Relaxed structures from a DFT study of these cases:
- the reaction O-H* + HfCl4 → O-HfCl3* + HCl on amorphous Al2O3 with 7.2 OH per nm²
- the reaction HfCl4 → HfCl3* + Cl* on amorphous Al2O3 with 7.2 OH per nm²
- HfCl4 adsorbed on amorphous Al2O3 with 7.2 OH per nm²

They can include metastable forms and reference structures, such as a clean host or a free molecule. Learned potentials proposed many of the starting structures, and made any amorphous part.

A slab (Al36Cl4H14HfO61), relaxed in r2SCAN+rVV10 with the first 52 atoms held:
116
Lattice="10.3634 0 0 -0.0736 10.699 0 0 0 30" pbc="T T F"
H 0.559 4.656 6
H 9.607 0.713 6.198
H 5.632 10.403 6.731
O 0.467 5.129 6.828
O 9.748 10.666 6.761
H 9.216 6.821 7.071
O 5.081 10.394 7.52
H 5.85 3.325 7.611
H 1.074 0.032 7.696
O 8.667 6.339 7.703
O 9.895 2.857 7.856
O 7.309 9.059 7.923
O 7.394 1.112 8.008
O 5.21 2.731 8.013
O 2.407 3.369 8.13
Al 9.449 4.684 8.081
Al 1.776 5.05 8.104
O 2.843 6.349 8.106
Al 8.641 10.293 8.097
O 1.708 0.529 8.281
Al 1.059 2.227 8.485
Al 5.694 1.061 8.626
O 7.882 4.029 8.639
O 9.609 8.793 8.656
Al 8.473 2.212 8.85
Al 5.698 9.097 8.78
Al 8.071 7.672 8.858
O 3.776 9.044 9.201
Al 3.864 3.176 9.336
O 0.419 4.942 9.326
O 9.387 0.712 9.424
Al 3.141 7.388 9.432
O 4.031 1.361 9.509
O 6.329 7.542 9.528
Al 2.936 10.63 9.5
O 5.972 10.427 9.972
Al 6.879 4.149 10.114
O 0.801 2.328 10.245
O 5.134 4.168 10.174
Al 10.305 8.272 10.16
O 1.593 7.613 10.329
O 9.011 7.104 10.36
O 7.605 2.534 10.503
O 2.728 4.054 10.619
Al 0.226 0.58 10.739
O 4.096 6.629 10.674
Al 0.954 4.024 10.782
O 1.936 10.629 10.955
O 7.274 5.504 11.122
Al 5.875 6.843 11.183
O 9.971 9.604 11.252
Al 4.009 4.947 11.604
Al 5.89 10.134 11.643
Al 8.885 5.939 11.71
O 10.043 4.55 11.927
Al 8.04 1.824 12.096
Al 2.018 7.254 12.079
O 9.738 1.284 12.215
O 6.371 8.458 12.197
O 4.391 10.562 12.5
O 6.878 0.588 12.571
O 2.491 5.627 12.61
O 5.234 5.969 12.611
O 0.288 7.421 12.635
O 4.54 3.543 12.73
Al 2.559 10.392 12.681
Al 10.12 9.135 12.896
O 2.753 8.535 13.047
O 2.298 1.456 13.321
O 7.716 3.103 13.279
O 8.602 5.907 13.528
O 0.911 10.231 13.522
Al 0.403 1.218 13.731
Al 3.555 2.53 13.76
Al 6.041 3.334 13.763
Al 9.646 4.34 13.78
Al 7.087 8.492 13.87
O 8.838 8.581 13.938
Al 5.381 0.221 14.047
O 0.052 2.856 14.32
Al 5.144 6.153 14.314
Al 2.259 5.417 14.377
Al 9.971 7.014 14.363
O 5.104 1.907 14.483
O 0.536 5.472 14.489
O 2.879 3.79 14.838
O 6.503 7.151 14.822
O 6.663 9.987 14.766
O 6.037 4.702 14.861
O 3.522 6.605 14.859
Al 2.855 8.354 14.936
O 3.923 9.999 14.899
O 9.524 0.745 15.054
O 1.007 7.982 15.139
Al 7.545 5.66 15.301
O 8.742 4.268 15.537
Al 9.203 2.462 15.661
H 2.524 3.613 15.729
Al 8.069 10.579 15.715
O 8.995 6.741 15.933
H 3.917 10.034 15.877
H 0.871 8.136 16.089
O 7.655 1.572 16.268
H 8.73 7.603 16.368
O 3.006 8.675 16.668
O 8.362 9.268 16.794
H 6.972 1.911 16.85
O 9.994 2.956 17.185
Cl 1.804 5.063 17.245
H 2.874 8.003 17.338
Hf 9.678 5.102 17.476
Cl 7.118 5.461 17.625
H 8.869 9.264 17.609
H 10.228 2.458 17.971
Cl 10.206 7.285 18.496
Cl 9.489 4.292 19.692

A slab (Al36Cl4H14HfO61), relaxed in r2SCAN+rVV10 with the first 52 atoms held:
116
Lattice="10.3634 0 0 -0.0736 10.699 0 0 0 30" pbc="T T F"
H 0.559 4.656 6
H 9.607 0.713 6.198
H 5.632 10.403 6.731
O 0.467 5.129 6.828
O 9.748 10.666 6.761
H 9.216 6.821 7.071
O 5.081 10.394 7.52
H 5.85 3.325 7.611
H 1.074 0.032 7.696
O 8.667 6.339 7.703
O 9.895 2.857 7.856
O 7.309 9.059 7.923
O 7.394 1.112 8.008
O 5.21 2.731 8.013
O 2.407 3.369 8.13
Al 9.449 4.684 8.081
Al 1.776 5.05 8.104
O 2.843 6.349 8.106
Al 8.641 10.293 8.097
O 1.708 0.529 8.281
Al 1.059 2.227 8.485
Al 5.694 1.061 8.626
O 7.882 4.029 8.639
O 9.609 8.793 8.656
Al 8.473 2.212 8.85
Al 5.698 9.097 8.78
Al 8.071 7.672 8.858
O 3.776 9.044 9.201
Al 3.864 3.176 9.336
O 0.419 4.942 9.326
O 9.387 0.712 9.424
Al 3.141 7.388 9.432
O 4.031 1.361 9.509
O 6.329 7.542 9.528
Al 2.936 10.63 9.5
O 5.972 10.427 9.972
Al 6.879 4.149 10.114
O 0.801 2.328 10.245
O 5.134 4.168 10.174
Al 10.305 8.272 10.16
O 1.593 7.613 10.329
O 9.011 7.104 10.36
O 7.605 2.534 10.503
O 2.728 4.054 10.619
Al 0.226 0.58 10.739
O 4.096 6.629 10.674
Al 0.954 4.024 10.782
O 1.936 10.629 10.955
O 7.274 5.504 11.122
Al 5.875 6.843 11.183
O 9.971 9.604 11.252
Al 4.009 4.947 11.604
Al 5.893 10.135 11.646
Al 8.887 5.938 11.712
O 10.026 4.529 11.921
Al 8.045 1.82 12.09
Al 2.009 7.246 12.075
O 9.746 1.292 12.218
O 6.373 8.457 12.2
O 4.391 10.547 12.507
O 6.881 0.595 12.565
O 2.492 5.633 12.603
O 5.237 5.969 12.607
O 0.271 7.405 12.619
O 4.553 3.547 12.74
Al 2.554 10.371 12.68
Al 10.108 9.116 12.893
O 2.748 8.521 13.048
O 2.301 1.418 13.314
O 7.747 3.096 13.292
O 8.583 5.894 13.529
O 0.899 10.208 13.525
Al 0.397 1.191 13.73
Al 3.548 2.519 13.735
Al 6.054 3.313 13.767
Al 9.615 4.311 13.774
Al 7.081 8.482 13.877
O 8.832 8.565 13.941
Al 5.36 0.205 14.061
Al 5.151 6.138 14.309
O 0.112 2.847 14.359
Al 2.243 5.403 14.376
O 0.516 5.452 14.439
Al 9.959 6.989 14.359
O 5.095 1.899 14.478
O 2.634 3.688 14.729
O 6.501 7.141 14.831
O 6.659 9.986 14.764
H 1.727 3.319 14.903
O 6.039 4.687 14.855
O 3.527 6.563 14.859
Al 2.855 8.322 14.933
O 3.92 9.968 14.911
O 9.501 0.754 15.039
O 1.007 7.952 15.122
Al 7.547 5.643 15.309
O 8.742 4.243 15.533
Al 9.209 2.456 15.696
Al 8.06 10.576 15.721
O 8.999 6.724 15.944
H 3.911 10 15.889
H 0.881 8.108 16.072
O 7.665 1.561 16.309
H 8.732 7.589 16.369
O 2.994 8.631 16.667
O 8.371 9.257 16.778
H 7.003 1.895 16.919
O 10.023 2.956 17.199
Cl 1.711 5.262 17.192
H 2.877 7.942 17.322
Hf 9.652 5.106 17.532
Cl 7.084 5.41 17.613
H 8.809 9.232 17.633
H 10.244 2.462 17.992
Cl 9.967 7.268 18.652
Cl 9.481 4.209 19.72

A slab (Al36Cl4H14HfO61), relaxed in r2SCAN+rVV10 with the first 52 atoms held:
116
Lattice="10.3634 0 0 -0.0736 10.699 0 0 0 30" pbc="T T F"
H 0.559 4.656 6
H 9.607 0.713 6.198
H 5.632 10.403 6.731
O 0.467 5.129 6.828
O 9.748 10.666 6.761
H 9.216 6.821 7.071
O 5.081 10.394 7.52
H 5.85 3.325 7.611
H 1.074 0.032 7.696
O 8.667 6.339 7.703
O 9.895 2.857 7.856
O 7.309 9.059 7.923
O 7.394 1.112 8.008
O 5.21 2.731 8.013
O 2.407 3.369 8.13
Al 9.449 4.684 8.081
Al 1.776 5.05 8.104
O 2.843 6.349 8.106
Al 8.641 10.293 8.097
O 1.708 0.529 8.281
Al 1.059 2.227 8.485
Al 5.694 1.061 8.626
O 7.882 4.029 8.639
O 9.609 8.793 8.656
Al 8.473 2.212 8.85
Al 5.698 9.097 8.78
Al 8.071 7.672 8.858
O 3.776 9.044 9.201
Al 3.864 3.176 9.336
O 0.419 4.942 9.326
O 9.387 0.712 9.424
Al 3.141 7.388 9.432
O 4.031 1.361 9.509
O 6.329 7.542 9.528
Al 2.936 10.63 9.5
O 5.972 10.427 9.972
Al 6.879 4.149 10.114
O 0.801 2.328 10.245
O 5.134 4.168 10.174
Al 10.305 8.272 10.16
O 1.593 7.613 10.329
O 9.011 7.104 10.36
O 7.605 2.534 10.503
O 2.728 4.054 10.619
Al 0.226 0.58 10.739
O 4.096 6.629 10.674
Al 0.954 4.024 10.782
O 1.936 10.629 10.955
O 7.274 5.504 11.122
Al 5.875 6.843 11.183
O 9.971 9.604 11.252
Al 4.009 4.947 11.604
Al 5.892 10.118 11.638
Al 8.886 5.948 11.689
O 10.028 4.55 11.919
Al 8.025 1.809 12.085
Al 2.007 7.243 12.089
O 9.747 1.304 12.229
O 6.388 8.461 12.208
O 4.402 10.556 12.487
O 6.893 0.551 12.575
O 2.479 5.617 12.613
O 5.249 5.967 12.606
O 0.284 7.41 12.654
Al 2.578 10.395 12.672
O 4.46 3.603 12.84
Al 10.126 9.113 12.892
O 2.761 8.527 13.038
O 7.64 3.125 13.174
O 2.314 1.458 13.282
O 8.601 5.944 13.493
O 0.916 10.21 13.523
Al 0.444 1.177 13.721
Al 9.616 4.375 13.745
Al 6.012 3.358 13.78
Al 3.496 2.563 13.904
Al 7.103 8.546 13.892
Al 5.403 0.236 14.028
O 8.854 8.615 13.964
O 0.258 2.924 14.231
Al 5.155 6.166 14.307
Al 2.267 5.364 14.391
O 5.109 1.91 14.482
O 0.528 5.469 14.488
Al 9.986 7.03 14.454
H 1.132 3.26 14.596
O 3.528 6.564 14.849
O 6.507 7.178 14.8
O 6.708 10.053 14.813
O 6.071 4.745 14.89
Al 2.899 8.329 14.918
O 4.011 9.917 14.872
O 9.467 0.942 14.988
O 2.616 3.706 14.985
Al 7.643 5.665 15.09
O 1.032 8 15.155
O 8.636 4.152 15.316
Al 8.103 10.683 15.741
Al 9.222 2.56 15.8
H 4.003 9.998 15.846
O 8.881 6.736 15.935
H 0.946 8.224 16.092
Cl 2.024 0.949 16.387
H 8.619 7.584 16.355
O 7.793 1.61 16.533
O 3.064 8.591 16.663
O 8.545 9.399 16.811
H 7.008 1.932 16.991
O 0.1 3.104 16.996
Hf 2.295 3.162 17.287
H 10.182 3.986 17.284
H 3.08 7.839 17.255
Cl 1.881 5.541 17.442
Cl 4.682 3.166 17.452
H 8.982 9.58 17.645
Cl 1.976 2.666 19.543

A slab (Al36Cl4H14HfO61), relaxed in r2SCAN+rVV10 with the first 52 atoms held:
116
Lattice="10.3634 0 0 -0.0736 10.699 0 0 0 30" pbc="T T F"
H 0.559 4.656 6
H 9.607 0.713 6.198
H 5.632 10.403 6.731
O 0.467 5.129 6.828
O 9.748 10.666 6.761
H 9.216 6.821 7.071
O 5.081 10.394 7.52
H 5.85 3.325 7.611
H 1.074 0.032 7.696
O 8.667 6.339 7.703
O 9.895 2.857 7.856
O 7.309 9.059 7.923
O 7.394 1.112 8.008
O 5.21 2.731 8.013
O 2.407 3.369 8.13
Al 9.449 4.684 8.081
Al 1.776 5.05 8.104
O 2.843 6.349 8.106
Al 8.641 10.293 8.097
O 1.708 0.529 8.281
Al 1.059 2.227 8.485
Al 5.694 1.061 8.626
O 7.882 4.029 8.639
O 9.609 8.793 8.656
Al 8.473 2.212 8.85
Al 5.698 9.097 8.78
Al 8.071 7.672 8.858
O 3.776 9.044 9.201
Al 3.864 3.176 9.336
O 0.419 4.942 9.326
O 9.387 0.712 9.424
Al 3.141 7.388 9.432
O 4.031 1.361 9.509
O 6.329 7.542 9.528
Al 2.936 10.63 9.5
O 5.972 10.427 9.972
Al 6.879 4.149 10.114
O 0.801 2.328 10.245
O 5.134 4.168 10.174
Al 10.305 8.272 10.16
O 1.593 7.613 10.329
O 9.011 7.104 10.36
O 7.605 2.534 10.503
O 2.728 4.054 10.619
Al 0.226 0.58 10.739
O 4.096 6.629 10.674
Al 0.954 4.024 10.782
O 1.936 10.629 10.955
O 7.274 5.504 11.122
Al 5.875 6.843 11.183
O 9.971 9.604 11.252
Al 4.009 4.947 11.604
Al 5.891 10.115 11.636
Al 8.889 5.94 11.682
O 10.023 4.531 11.916
Al 8.022 1.8 12.075
Al 2.016 7.212 12.107
O 9.749 1.313 12.228
O 6.375 8.452 12.196
O 4.401 10.551 12.49
O 6.902 0.537 12.574
O 5.272 5.938 12.58
O 0.275 7.402 12.641
O 2.505 5.613 12.689
Al 2.567 10.387 12.684
O 4.485 3.563 12.79
Al 10.13 9.103 12.888
O 2.739 8.545 13.028
O 7.649 3.1 13.177
O 2.298 1.446 13.329
O 8.598 5.942 13.48
O 0.898 10.211 13.544
Al 0.414 1.173 13.72
Al 9.632 4.369 13.743
Al 6.016 3.353 13.754
Al 3.502 2.571 13.866
Al 7.102 8.536 13.863
Al 5.367 0.239 14.028
O 8.845 8.63 13.953
O 0.255 2.903 14.309
Al 5.182 6.182 14.264
Al 9.975 7.007 14.426
O 5.102 1.912 14.489
O 0.516 5.455 14.461
H 1.134 3.247 14.639
Al 2.274 5.438 14.59
O 6.075 4.749 14.847
O 3.608 6.685 14.779
O 6.53 7.176 14.787
O 6.637 10.013 14.795
Al 2.882 8.361 14.917
O 3.858 10.003 14.89
O 9.435 0.919 14.99
O 2.679 3.696 14.975
Al 7.646 5.662 15.08
O 1.024 7.971 15.127
O 8.624 4.15 15.292
H 3.607 10.461 15.716
Al 8.041 10.661 15.704
Al 9.112 2.544 15.769
O 8.884 6.738 15.919
H 0.941 8.147 16.077
H 8.606 7.581 16.331
O 7.649 1.601 16.411
O 2.229 5.499 16.565
O 2.811 8.343 16.715
O 8.455 9.407 16.816
Cl 2.644 1.211 16.885
H 6.862 1.938 16.856
H 2.42 6.377 16.955
Hf 2.668 3.648 17.229
H 3.487 8.698 17.291
Cl 0.009 2.983 17.513
Cl 5.016 3.688 17.491
H 8.951 9.592 17.614
Cl 2.322 4.112 19.502

A slab (Al36Cl4H14HfO61), relaxed in r2SCAN+rVV10 with the first 52 atoms held:
116
Lattice="10.3634 0 0 -0.0736 10.699 0 0 0 30" pbc="T T F"
H 0.559 4.656 6
H 9.607 0.713 6.198
H 5.632 10.403 6.731
O 0.467 5.129 6.828
O 9.748 10.666 6.761
H 9.216 6.821 7.071
O 5.081 10.394 7.52
H 5.85 3.325 7.611
H 1.074 0.032 7.696
O 8.667 6.339 7.703
O 9.895 2.857 7.856
O 7.309 9.059 7.923
O 7.394 1.112 8.008
O 5.21 2.731 8.013
O 2.407 3.369 8.13
Al 9.449 4.684 8.081
Al 1.776 5.05 8.104
O 2.843 6.349 8.106
Al 8.641 10.293 8.097
O 1.708 0.529 8.281
Al 1.059 2.227 8.485
Al 5.694 1.061 8.626
O 7.882 4.029 8.639
O 9.609 8.793 8.656
Al 8.473 2.212 8.85
Al 5.698 9.097 8.78
Al 8.071 7.672 8.858
O 3.776 9.044 9.201
Al 3.864 3.176 9.336
O 0.419 4.942 9.326
O 9.387 0.712 9.424
Al 3.141 7.388 9.432
O 4.031 1.361 9.509
O 6.329 7.542 9.528
Al 2.936 10.63 9.5
O 5.972 10.427 9.972
Al 6.879 4.149 10.114
O 0.801 2.328 10.245
O 5.134 4.168 10.174
Al 10.305 8.272 10.16
O 1.593 7.613 10.329
O 9.011 7.104 10.36
O 7.605 2.534 10.503
O 2.728 4.054 10.619
Al 0.226 0.58 10.739
O 4.096 6.629 10.674
Al 0.954 4.024 10.782
O 1.936 10.629 10.955
O 7.274 5.504 11.122
Al 5.875 6.843 11.183
O 9.971 9.604 11.252
Al 4.009 4.947 11.604
Al 5.892 10.118 11.638
Al 8.886 5.948 11.689
O 10.027 4.55 11.919
Al 8.025 1.81 12.085
Al 2.007 7.242 12.089
O 9.747 1.304 12.229
O 6.388 8.461 12.209
O 4.402 10.556 12.487
O 6.893 0.552 12.575
O 2.479 5.617 12.613
O 5.249 5.967 12.605
O 0.283 7.41 12.654
Al 2.579 10.395 12.673
O 4.46 3.603 12.839
Al 10.126 9.113 12.892
O 2.76 8.527 13.038
O 7.642 3.125 13.174
O 2.314 1.458 13.282
O 8.6 5.944 13.493
O 0.916 10.21 13.523
Al 0.443 1.177 13.721
Al 9.614 4.374 13.745
Al 6.013 3.358 13.779
Al 3.496 2.563 13.903
Al 7.103 8.546 13.892
Al 5.403 0.236 14.028
O 8.855 8.615 13.964
O 0.257 2.923 14.232
Al 5.155 6.166 14.307
Al 2.267 5.364 14.392
O 5.109 1.91 14.481
O 0.528 5.468 14.488
Al 9.986 7.029 14.453
H 1.13 3.26 14.596
O 3.528 6.564 14.849
O 6.507 7.178 14.8
O 6.708 10.053 14.813
O 6.07 4.745 14.89
Al 2.899 8.328 14.918
O 4.011 9.917 14.872
O 9.467 0.942 14.988
O 2.617 3.705 14.984
Al 7.642 5.665 15.091
O 1.032 7.999 15.155
O 8.635 4.151 15.318
Al 8.103 10.683 15.741
Al 9.223 2.56 15.8
H 4.002 9.997 15.846
O 8.88 6.736 15.936
H 0.945 8.223 16.093
Cl 2.024 0.949 16.385
H 8.619 7.583 16.356
O 7.793 1.61 16.533
O 3.065 8.591 16.663
O 8.545 9.4 16.813
H 7.008 1.932 16.99
O 0.102 3.104 16.996
Hf 2.298 3.162 17.285
H 10.184 3.985 17.286
H 3.082 7.839 17.255
Cl 4.686 3.166 17.45
Cl 1.884 5.54 17.44
H 8.978 9.581 17.648
Cl 1.979 2.666 19.541

A slab (Al36Cl4H14HfO61), relaxed in r2SCAN+rVV10 with the first 52 atoms held:
116
Lattice="10.3634 0 0 -0.0736 10.699 0 0 0 30" pbc="T T F"
H 0.559 4.656 6
H 9.607 0.713 6.198
H 5.632 10.403 6.731
O 0.467 5.129 6.828
O 9.748 10.666 6.761
H 9.216 6.821 7.071
O 5.081 10.394 7.52
H 5.85 3.325 7.611
H 1.074 0.032 7.696
O 8.667 6.339 7.703
O 9.895 2.857 7.856
O 7.309 9.059 7.923
O 7.394 1.112 8.008
O 5.21 2.731 8.013
O 2.407 3.369 8.13
Al 9.449 4.684 8.081
Al 1.776 5.05 8.104
O 2.843 6.349 8.106
Al 8.641 10.293 8.097
O 1.708 0.529 8.281
Al 1.059 2.227 8.485
Al 5.694 1.061 8.626
O 7.882 4.029 8.639
O 9.609 8.793 8.656
Al 8.473 2.212 8.85
Al 5.698 9.097 8.78
Al 8.071 7.672 8.858
O 3.776 9.044 9.201
Al 3.864 3.176 9.336
O 0.419 4.942 9.326
O 9.387 0.712 9.424
Al 3.141 7.388 9.432
O 4.031 1.361 9.509
O 6.329 7.542 9.528
Al 2.936 10.63 9.5
O 5.972 10.427 9.972
Al 6.879 4.149 10.114
O 0.801 2.328 10.245
O 5.134 4.168 10.174
Al 10.305 8.272 10.16
O 1.593 7.613 10.329
O 9.011 7.104 10.36
O 7.605 2.534 10.503
O 2.728 4.054 10.619
Al 0.226 0.58 10.739
O 4.096 6.629 10.674
Al 0.954 4.024 10.782
O 1.936 10.629 10.955
O 7.274 5.504 11.122
Al 5.875 6.843 11.183
O 9.971 9.604 11.252
Al 4.009 4.947 11.604
Al 5.894 10.122 11.638
Al 8.891 5.93 11.702
O 10.077 4.567 11.971
Al 8.02 1.814 12.101
Al 1.984 7.283 12.083
O 9.747 1.339 12.187
O 6.379 8.444 12.184
O 4.38 10.536 12.463
O 6.897 0.535 12.593
O 2.456 5.646 12.555
O 5.237 5.975 12.618
O 0.276 7.457 12.696
Al 2.539 10.395 12.703
O 4.475 3.613 12.817
Al 10.077 9.162 12.905
O 2.743 8.522 13.072
O 2.264 1.475 13.231
O 7.599 3.105 13.207
O 8.634 5.952 13.516
O 0.874 10.247 13.52
Al 0.388 1.24 13.725
Al 3.473 2.548 13.781
Al 5.991 3.318 13.817
Al 9.732 4.394 13.843
Al 7.062 8.492 13.858
Al 5.283 0.213 14.029
O 8.811 8.632 13.996
Al 2.265 5.397 14.289
Al 5.133 6.138 14.323
O 0.164 2.9 14.411
O 5.013 1.896 14.47
Al 9.979 7.094 14.472
O 0.57 5.552 14.579
O 9.245 0.895 14.757
O 2.585 3.721 14.814
O 6.51 7.128 14.789
O 6.526 9.931 14.791
O 3.761 10.074 14.824
H 1.661 3.34 14.95
O 6.034 4.711 14.926
O 3.497 6.536 14.856
Al 2.861 8.344 14.956
Al 7.63 5.644 15.069
O 1.011 8.06 15.246
O 8.649 4.211 15.389
Al 7.968 0.054 15.553
Al 9.079 2.509 15.606
H 3.633 10.274 15.771
O 7.375 1.698 16.044
O 8.855 6.776 15.958
H 0.838 8.4 16.142
Cl 1.564 0.676 16.376
O 3.296 8.571 16.637
H 9.343 6.334 16.662
H 6.82 1.906 16.8
O 8.68 10.02 16.933
H 8.624 9.083 17.15
O 9.706 2.235 17.295
H 2.959 8.045 17.361
H 9.169 2.675 17.966
Hf 10.323 0.359 18.225
Cl 0.401 8.69 18.49
Cl 8.439 0.817 19.634
Cl 1.496 1.124 19.804

A slab (Al36H14O61), relaxed in r2SCAN+rVV10 with the first 52 atoms held:
111
Lattice="10.3634 0 0 -0.0736 10.699 0 0 0 30" pbc="T T F"
H 0.559 4.656 6
H 9.607 0.713 6.198
H 5.632 10.403 6.731
O 0.467 5.129 6.828
O 9.748 10.666 6.761
H 9.216 6.821 7.071
O 5.081 10.394 7.52
H 5.85 3.325 7.611
H 1.074 0.032 7.696
O 8.667 6.339 7.703
O 9.895 2.857 7.856
O 7.309 9.059 7.923
O 7.394 1.112 8.008
O 5.21 2.731 8.013
O 2.407 3.369 8.13
Al 9.449 4.684 8.081
Al 1.776 5.05 8.104
O 2.843 6.349 8.106
Al 8.641 10.293 8.097
O 1.708 0.529 8.281
Al 1.059 2.227 8.485
Al 5.694 1.061 8.626
O 7.882 4.029 8.639
O 9.609 8.793 8.656
Al 8.473 2.212 8.85
Al 5.698 9.097 8.78
Al 8.071 7.672 8.858
O 3.776 9.044 9.201
Al 3.864 3.176 9.336
O 0.419 4.942 9.326
O 9.387 0.712 9.424
Al 3.141 7.388 9.432
O 4.031 1.361 9.509
O 6.329 7.542 9.528
Al 2.936 10.63 9.5
O 5.972 10.427 9.972
Al 6.879 4.149 10.114
O 0.801 2.328 10.245
O 5.134 4.168 10.174
Al 10.305 8.272 10.16
O 1.593 7.613 10.329
O 9.011 7.104 10.36
O 7.605 2.534 10.503
O 2.728 4.054 10.619
Al 0.226 0.58 10.739
O 4.096 6.629 10.674
Al 0.954 4.024 10.782
O 1.936 10.629 10.955
O 7.274 5.504 11.122
Al 5.875 6.843 11.183
O 9.971 9.604 11.252
Al 4.009 4.947 11.604
Al 5.878 10.121 11.641
Al 8.894 5.928 11.706
O 10.07 4.555 11.958
Al 8.004 1.817 12.093
Al 1.991 7.277 12.08
O 9.726 1.315 12.201
O 6.366 8.452 12.193
O 4.379 10.543 12.499
O 6.869 0.554 12.584
O 2.478 5.652 12.567
O 5.235 5.974 12.619
O 0.283 7.435 12.672
Al 2.545 10.4 12.686
O 4.491 3.604 12.811
Al 10.099 9.139 12.902
O 2.749 8.531 13.067
O 7.603 3.12 13.177
O 2.297 1.444 13.295
O 8.628 5.93 13.514
O 0.889 10.241 13.525
Al 0.37 1.226 13.716
Al 3.504 2.549 13.796
Al 6.011 3.341 13.812
Al 9.704 4.349 13.834
Al 7.071 8.514 13.872
Al 5.358 0.234 14.037
O 8.82 8.613 13.955
Al 2.259 5.395 14.298
Al 5.144 6.152 14.322
O 0.221 2.89 14.364
O 5.055 1.912 14.497
Al 9.956 7.052 14.458
O 0.56 5.526 14.555
H 1.614 3.337 14.828
O 2.577 3.713 14.802
O 6.499 7.151 14.803
O 6.614 9.987 14.792
O 9.409 0.843 14.932
O 6.038 4.726 14.934
O 3.5 6.551 14.884
Al 2.854 8.346 14.934
O 3.879 10.004 14.903
Al 7.655 5.632 15.101
O 0.994 8.054 15.178
O 8.651 4.158 15.356
Al 8.024 10.663 15.684
Al 9.24 2.509 15.779
O 8.859 6.762 15.945
H 3.897 10.074 15.874
H 0.852 8.354 16.084
O 7.598 1.603 16.289
H 8.564 7.606 16.346
O 3.043 8.601 16.689
O 8.415 9.419 16.833
H 7.053 1.848 17.037
O 10.133 2.433 17.254
H 3.098 7.856 17.285
H 0.125 3.232 17.639
H 8.953 9.655 17.59

A slab (Al36H14O61), relaxed in r2SCAN+rVV10 with the first 52 atoms held:
111
Lattice="10.3634 0 0 -0.0736 10.699 0 0 0 30" pbc="T T F"
H 0.559 4.656 6
H 9.607 0.713 6.198
H 5.632 10.403 6.731
O 0.467 5.129 6.828
O 9.748 10.666 6.761
H 9.216 6.821 7.071
O 5.081 10.394 7.52
H 5.85 3.325 7.611
H 1.074 0.032 7.696
O 8.667 6.339 7.703
O 9.895 2.857 7.856
O 7.309 9.059 7.923
O 7.394 1.112 8.008
O 5.21 2.731 8.013
O 2.407 3.369 8.13
Al 9.449 4.684 8.081
Al 1.776 5.05 8.104
O 2.843 6.349 8.106
Al 8.641 10.293 8.097
O 1.708 0.529 8.281
Al 1.059 2.227 8.485
Al 5.694 1.061 8.626
O 7.882 4.029 8.639
O 9.609 8.793 8.656
Al 8.473 2.212 8.85
Al 5.698 9.097 8.78
Al 8.071 7.672 8.858
O 3.776 9.044 9.201
Al 3.864 3.176 9.336
O 0.419 4.942 9.326
O 9.387 0.712 9.424
Al 3.141 7.388 9.432
O 4.031 1.361 9.509
O 6.329 7.542 9.528
Al 2.936 10.63 9.5
O 5.972 10.427 9.972
Al 6.879 4.149 10.114
O 0.801 2.328 10.245
O 5.134 4.168 10.174
Al 10.305 8.272 10.16
O 1.593 7.613 10.329
O 9.011 7.104 10.36
O 7.605 2.534 10.503
O 2.728 4.054 10.619
Al 0.226 0.58 10.739
O 4.096 6.629 10.674
Al 0.954 4.024 10.782
O 1.936 10.629 10.955
O 7.274 5.504 11.122
Al 5.875 6.843 11.183
O 9.971 9.604 11.252
Al 4.009 4.947 11.604
Al 5.891 10.121 11.641
Al 8.892 5.934 11.701
O 10.054 4.547 11.951
Al 8.018 1.818 12.086
Al 1.985 7.266 12.085
O 9.745 1.326 12.215
O 6.376 8.448 12.192
O 4.39 10.534 12.496
O 6.891 0.555 12.574
O 2.477 5.649 12.571
O 5.235 5.971 12.622
O 0.262 7.424 12.663
Al 2.555 10.393 12.686
O 4.518 3.564 12.764
Al 10.093 9.125 12.899
O 2.734 8.532 13.064
O 7.635 3.125 13.176
O 2.315 1.424 13.326
O 8.61 5.93 13.511
O 0.882 10.224 13.529
Al 0.409 1.207 13.71
Al 3.497 2.589 13.831
Al 6.015 3.338 13.775
Al 9.674 4.361 13.809
Al 7.062 8.504 13.874
Al 5.347 0.236 14.037
O 8.814 8.635 13.975
O 0.305 2.917 14.335
Al 2.267 5.352 14.317
Al 5.127 6.141 14.327
O 5.079 1.914 14.5
O 0.547 5.513 14.526
Al 9.96 7.036 14.464
H 1.242 3.253 14.668
O 2.63 3.738 14.795
O 6.487 7.145 14.808
O 6.62 9.995 14.779
O 6.046 4.714 14.917
O 3.49 6.57 14.88
Al 2.845 8.335 14.935
O 3.89 9.988 14.903
O 9.438 0.913 14.951
Al 7.643 5.624 15.096
O 0.979 8.046 15.178
O 8.653 4.13 15.34
Al 8.058 10.642 15.637
Al 9.19 2.519 15.869
O 8.853 6.738 15.938
H 3.902 10.056 15.874
H 0.805 8.398 16.06
H 8.571 7.584 16.343
O 7.624 1.545 16.356
O 3.017 8.626 16.69
O 8.521 9.402 16.767
H 6.875 1.819 16.885
O 10.168 2.66 17.267
H 2.98 7.885 17.293
H 0.224 1.916 17.691
H 8.617 9.598 17.699
